Relaxed surfaces of C21Sc17Ta4Ti4 (P-1)

Miller indices refer to the conventional cell with roughly a = 5.7 Å, b = 5.7 Å, c = 19.8 Å, alpha = 80.4°, beta = 84.3°, gamma = 100.4°. A slab's termination, or an adsorbate's site, needn't be the most stable one. Unless it was free, the lattice is the bulk crystal's, which may come from another functional.

A (010) slab (42 C, 34 Sc, 8 Ta and 8 Ti atoms, net moment 1.7 μB), relaxed in r2SCAN:
92
Lattice="5.6553 0 0 -1.9517 19.7306 0 0 0 25.627" pbc="T T F"
Sc 2.772 8.729 7.644
C -1.243 18.605 7.718
Sc -0.177 6.931 7.812
C 0.104 13.711 8.058
C 1.381 13.732 8.054
Sc -0.176 3.695 8.16
Ta 2.661 5.294 8.226
Sc 2.687 2.028 8.413
C 1.79 6.985 8.849
C 4.513 8.554 8.834
C 2.036 10.266 8.77
Sc 0.66 18.544 8.778
Ta 5.597 0.285 8.895
Sc 3.733 16.962 8.99
C 4.474 5.435 9.119
C 1.753 3.81 9.34
Sc 3.589 13.644 9.345
C 4.605 2.141 9.409
Sc 0.955 11.936 9.615
Ti 0.792 15.185 9.625
C 1.694 0.603 9.874
Sc 0.786 8.86 10.053
Ti 3.546 10.283 10.105
C 2.658 18.653 10.109
C -0.049 16.963 10.223
Ti 3.731 7.358 10.252
C 2.606 15.467 10.417
Sc 0.674 5.592 10.515
Sc 3.723 3.83 10.718
C -0.15 13.81 10.816
Ti 0.942 2.518 10.913
C 2.821 12.181 10.918
Sc 3.541 0.731 11.158
C -0.214 10.656 11.168
C 2.743 8.885 11.353
Sc -1.029 18.733 11.441
Ta 1.819 17.336 11.492
C -0.262 7.258 11.561
Sc -1.206 15.593 11.805
C -0.068 3.982 12.024
Ta -0.999 12.455 12.073
Sc 1.827 13.85 12.066
C 2.566 2.518 12.221
Sc 1.621 10.699 12.458
Sc 4.572 8.992 12.72
C 0.846 18.881 12.718
Sc 1.691 7.525 12.905
C 3.464 17.366 12.911
Sc 4.643 5.818 13.167
C 3.696 13.998 13.408
Sc 4.435 2.666 13.562
Ta 1.606 4.061 13.557
C 0.676 12.533 13.602
Sc 1.812 0.922 13.824
C 0.869 9.259 14.062
Ta 2.49 18.909 14.137
Sc -0.317 17.512 14.189
C 3.521 7.631 14.271
C 0.823 5.86 14.457
Sc 2.72 15.783 14.471
C 3.441 4.336 14.709
Ti -0.335 13.996 14.713
C 0.756 2.706 14.811
Sc 2.54 12.682 14.907
Sc -0.067 10.923 15.113
C 3.655 1.049 15.212
Ti 2.533 9.161 15.372
C -1.297 19.283 15.408
Ti 2.717 6.237 15.522
C 1.652 17.592 15.521
Sc -0.176 7.657 15.572
C -1.087 15.911 15.753
Ti 5.468 1.33 16.003
Sc -0.349 4.58 16.012
C 1.657 14.373 16.218
Sc 2.673 2.872 16.283
C -1.146 12.7 16.288
C 1.788 11.081 16.507
Sc 0.577 19.283 16.64
Ta 0.665 16.228 16.734
C 1.753 7.96 16.787
C 4.478 9.532 16.776
C 4.229 6.254 16.856
Sc 3.65 17.7 16.851
Sc 3.576 14.484 17.213
Ta 3.601 11.217 17.404
Sc 0.784 12.82 17.466
C 0.502 2.803 17.569
C 4.88 2.786 17.574
Sc 0.792 9.581 17.815
C -0.103 17.639 17.91
Sc 3.492 7.794 17.981

A (01-1) slab (63 C, 51 Sc, 12 Ta and 12 Ti atoms, net moment 1.9 μB), relaxed in r2SCAN with the first 74 atoms held:
138
Lattice="5.6553 0 0 -0.9196 21.5081 0 0 0 31.6595" pbc="T T F"
C 4.548 7.302 11.895
Sc 0.017 18.807 11.907
C 1.869 8.981 12.08
Sc 2.603 20.562 12.125
Ti 0.937 0.83 12.222
Sc 3.765 2.143 12.494
C 1.677 12.268 12.463
C 4.706 13.761 12.648
Sc 0.678 3.911 12.702
Ti 3.737 5.68 12.753
C 4.509 17.115 13.038
Sc 0.82 7.117 13.132
C 1.866 18.626 13.226
Ti 3.558 8.554 13.511
C 2.589 0.472 13.616
Sc 0.962 10.322 13.562
C -0.038 1.965 13.801
Sc 3.53 12.091 13.77
Ti 0.702 13.403 14.041
Sc 3.772 15.179 14.138
C 5.426 5.252 14.184
C 2.746 6.931 14.369
Sc 0.703 16.935 14.357
C -0.258 8.645 14.675
Ta 3.534 18.293 14.679
Sc 0.906 20.049 14.75
C 2.805 10.125 14.87
Sc 4.451 0.289 14.952
C -0.159 11.792 15.048
Ta 1.607 1.626 15.283
C 2.567 13.493 15.26
Sc 4.686 3.456 15.36
C -0.035 14.983 15.439
Sc 1.699 5.199 15.585
C 2.671 16.658 15.638
Sc 4.564 6.609 15.691
C -0.277 18.334 15.838
Sc 1.576 8.352 15.917
Ta 4.655 10.182 15.993
C 2.776 19.823 16.017
C 0.767 0.017 16.228
Sc 1.812 11.52 16.324
C 3.458 1.684 16.406
Sc 4.437 13.267 16.526
C 0.865 3.163 16.601
Ta 1.809 15.024 16.597
C 3.516 4.878 16.908
Sc 4.64 16.382 16.919
C 0.836 6.556 17.093
Sc 1.571 18.137 17.138
Ti 4.641 19.913 17.235
C 0.645 9.843 17.476
Sc 1.813 21.226 17.507
Sc 5.301 1.486 17.715
C 3.674 11.336 17.661
Ti 2.705 3.255 17.765
Sc 5.443 4.692 18.145
C 3.477 14.69 18.051
C 0.834 16.201 18.239
Ti 2.526 6.129 18.524
Sc -0.07 7.897 18.575
C 0.637 19.555 18.628
Sc 2.498 9.666 18.783
C 3.666 21.048 18.814
Ti -0.33 10.978 19.054
C 4.394 2.827 19.197
Sc 2.74 12.754 19.151
C 1.714 4.506 19.382
Sc -0.329 14.51 19.37
C 4.365 6.221 19.688
Ta 2.502 15.868 19.692
Sc -0.126 17.624 19.763
C 1.773 7.7 19.883
Sc 2.499 19.372 19.965
C 0.926 14.768 7.491
C 0.314 15.896 7.627
C -0.166 19.62 8.298
Sc 1.727 12.807 8.614
Ti 4.638 10.982 8.726
Sc 4.635 14.416 8.834
Sc 4.878 17.621 8.984
Ti 1.758 15.868 9.315
Sc 1.724 19.289 9.306
C 3.871 9.448 9.572
C 0.683 11.108 9.67
C 3.702 12.548 9.654
Sc 2.74 0.98 9.769
Ta 4.685 20.667 9.785
Sc 5.498 2.672 9.935
C 3.626 15.895 10.143
C 0.866 14.203 10.172
Ta 2.681 4.167 10.398
Sc -0.093 5.915 10.39
C 1.003 17.393 10.374
Sc 2.835 7.708 10.563
C 3.71 19.061 10.639
C 4.657 0.841 10.799
C 0.788 20.747 10.818
Sc -0.084 9.195 10.884
Sc 2.587 10.77 10.86
C 1.773 2.455 11.119
Ta 0.038 12.594 11.164
C 4.507 4.138 11.294
Sc 2.838 13.924 11.327
C 1.843 5.64 11.459
Sc -0.198 15.692 11.553
Ta 2.879 17.477 11.657
C 4.481 9.343 20.142
Ta -0.34 20.717 20.242
Sc 3.665 1.021 20.334
C 1.611 10.949 20.476
C 4.56 12.555 20.468
Sc 0.673 2.75 20.624
Sc 3.497 4.146 20.718
C 1.655 14.249 20.658
Ta 3.569 7.647 20.833
Sc 0.545 5.786 21.002
C 4.365 15.905 20.978
C 1.724 17.402 21.16
C 4.481 19.095 21.16
Sc 0.777 9.106 21.31
Sc 3.521 10.822 21.508
Ta 0.67 12.622 21.49
C 1.53 20.673 21.481
C 5.524 0.753 21.688
C 2.599 2.313 21.783
C 5.284 4.113 21.929
Sc 3.653 14.002 21.988
Ti 3.538 17.496 21.996
Sc 0.579 15.601 22.182
Ti 1.766 0.755 22.636
Sc 0.752 18.915 22.645
Sc 3.428 20.661 22.811
C -0.097 13.695 22.981
Sc 4.378 2.358 23.076
C 3.262 0.674 23.931
C 2.95 18.526 23.876
C 4.225 18.553 23.877

A (100) slab (42 C, 34 Sc, 8 Ta and 8 Ti atoms, net moment 5.2 μB), relaxed in r2SCAN with the first 36 atoms held:
92
Lattice="5.6635 0 0 -2.2853 19.537 0 0 0 25.6202" pbc="T T F"
Sc 1.161 13.934 10.739
C 0.016 5.749 10.769
Ti 2.009 16.946 10.757
C 4.636 2.725 11.109
Sc 0.143 10.883 11.105
C 1.314 19.042 11.102
C 0.27 16.017 11.442
Ti 3.941 4.82 11.454
Sc -0.875 7.832 11.472
Sc 2.709 1.503 11.671
C -0.765 13.037 11.751
C 2.852 6.619 12.008
C 3.886 9.769 11.973
Ta -1.409 15.062 12.119
Sc -0.599 18.094 12.086
Sc 2.975 11.725 12.424
Sc 1.941 8.726 12.509
C 0.771 0.592 12.626
C 3.094 16.916 12.659
Sc 0.903 5.731 12.961
Ta 5.308 2.456 13.164
C 0.966 10.797 13.248
Sc 2.212 18.929 13.181
C 4.641 4.485 13.544
C 0.032 7.717 13.549
Sc 1.171 16.022 13.627
Ti -0.109 12.719 13.804
C 3.602 1.486 13.861
Ti -0.635 9.79 13.917
Sc 3.748 6.488 14.094
C -0.777 14.793 14.173
C 0.278 18.025 14.178
Sc 2.707 3.581 14.541
C 3.953 11.712 14.474
Ta 1.896 0.517 14.558
Sc -1.647 16.778 14.761
Sc 1.689 5.093 7.496
Sc 3.126 18.31 7.813
Ta 0.624 1.814 7.855
C 1.787 10.257 7.9
C 0.007 3.727 8.044
C 0.835 6.918 8.128
Sc 2.06 15.288 8.144
C 4.616 0.742 8.38
Ti 0.444 9.088 8.502
Ti 0.984 11.974 8.453
C 1.304 17.347 8.617
Sc 4.748 5.784 8.684
C 0.326 14.091 8.656
Sc 3.721 2.826 9.026
C -0.633 10.946 9.036
Ta 0.643 19.242 9.194
Sc -0.599 16.068 9.255
C 2.818 4.917 9.385
C 1.772 1.655 9.507
Sc 4.04 13.029 9.638
Sc 3.022 10.078 9.698
Ta 1.684 6.724 10.079
C 3.106 15.199 10.111
Sc 0.886 3.7 10.211
C 2.081 12.008 10.257
Sc 5.543 0.696 10.55
C 1.096 8.74 10.453
C 1.793 5.569 15.051
Sc 2.979 13.753 15.099
C 0.721 2.31 15.204
Sc 1.942 10.738 15.3
Ta 0.682 7.397 15.606
Sc -0.206 4.398 15.664
C 2.122 15.916 15.788
C 1.049 12.711 15.925
Sc 4.425 1.439 16.115
C 0.063 9.462 16.12
Ti 1 17.803 16.099
C 4.613 6.465 16.201
Sc 0.147 14.692 16.282
Sc -0.877 11.559 16.537
C 2.507 0.201 16.602
C 3.455 3.456 16.657
Ti 2.87 5.598 16.793
Sc 3.799 8.522 16.818
C -0.715 16.764 16.967
Sc 1.674 2.144 17.162
C 3.85 13.848 17.231
C 1.999 7.379 17.341
C 2.866 10.544 17.477
Ta 3.245 15.731 17.458
C 2.474 18.899 17.533
Sc 2.175 12.558 17.807
C 5.454 0.365 17.947
Sc 1.199 9.247 17.986
Sc -0.764 18.591 18.089

A (011) slab (42 C, 34 Sc, 8 Ta and 8 Ti atoms, net moment 1.7 μB), relaxed in r2SCAN with the first 40 atoms held:
92
Lattice="5.6553 0 0 2.6715 19.4426 0 0 0 28.1367" pbc="T T F"
Ta 1.607 6.38 11.816
C 4.464 15.476 11.917
Sc 4.451 5.064 12.222
C 6.52 8.376 12.152
Ti 2.526 11.909 12.27
C 2.786 1.457 12.377
Sc 3.405 17.502 12.423
C 7.428 13.956 12.625
C 3.458 7.009 12.748
Sc 5.443 10.482 12.686
Sc 1.825 3.462 12.95
C 5.428 0.065 12.995
Ti 2.705 9.055 13.102
C 4.365 12.588 13.22
Sc 6.435 15.901 13.151
C 0.767 5.488 13.455
Ta 3.623 14.584 13.557
Ta 4.454 1.921 13.795
C 1.714 10.961 13.842
Sc 5.301 7.514 13.971
Sc 1.622 0.591 14.219
C 3.695 3.921 14.151
Sc 6.199 12.977 14.435
C 2.641 16.433 14.391
C 4.394 9.427 14.549
Sc 2.733 5.892 14.704
C 0.643 2.553 14.766
Sc 7.363 18.417 14.937
C 5.268 15.059 15.002
Ti 5.56 4.627 15.149
Sc 3.531 11.367 15.141
C 3.591 1.015 15.459
Sc 6.322 10.105 15.777
Ti 4.293 16.845 15.769
C 4.586 6.413 15.916
Sc 2.49 3.055 15.982
Sc 7.121 15.58 16.214
C 3.556 18.919 16.152
C 5.46 12.045 16.369
Sc 3.654 8.495 16.483
C 3.372 19.272 7.705
Ta 5.625 1.591 8.401
Sc 2.591 0.173 8.638
C 4.811 3.497 8.786
Sc 3.883 5.346 9.185
C 6.02 14.618 9.343
C 4.749 14.655 9.317
Sc 2.702 18.073 9.313
C 1.621 2.074 9.38
C 4.603 0.562 9.931
Ti 0.812 4.047 9.929
Sc 3.52 2.587 10.4
C 5.57 5.933 10.41
Sc 1.769 9.701 10.369
Ti 5.425 16.504 10.428
C 4.59 18.371 10.528
Sc 2.541 14.901 10.637
C 2.596 4.603 10.912
Sc 4.637 7.942 11.045
C 6.675 11.531 10.996
C 7.23 16.963 11.124
Sc 0.918 0.97 11.212
Sc 5.571 13.334 11.369
C 3.518 9.889 11.519
Ta 6.458 19.143 11.598
Sc 5.533 1.526 16.628
C 1.546 4.968 16.633
Sc 4.521 13.933 16.913
Ta 2.579 0.131 17.034
C 2.486 10.575 17.047
C 6.217 17.597 16.988
Ta 6.234 6.865 17.434
C 3.448 16.004 17.556
Sc 3.448 5.633 17.707
Ti 7.142 12.308 17.673
C 1.703 1.847 17.81
C 5.453 8.871 17.791
Sc 2.481 17.971 17.949
C 2.476 7.55 18.175
C 6.378 14.495 18.219
Sc 4.445 10.892 18.309
Sc 0.647 3.997 18.397
Ti 1.696 9.504 18.622
Sc 5.388 16.434 18.653
C 5.284 5.881 18.884
C 3.424 13.086 18.932
Ta 2.532 14.876 19.037
C 6.368 11.57 19.379
Sc 4.203 7.983 19.505
C 3.209 9.872 19.932
Sc 5.401 13.394 19.892
Sc 2.461 11.686 20.551
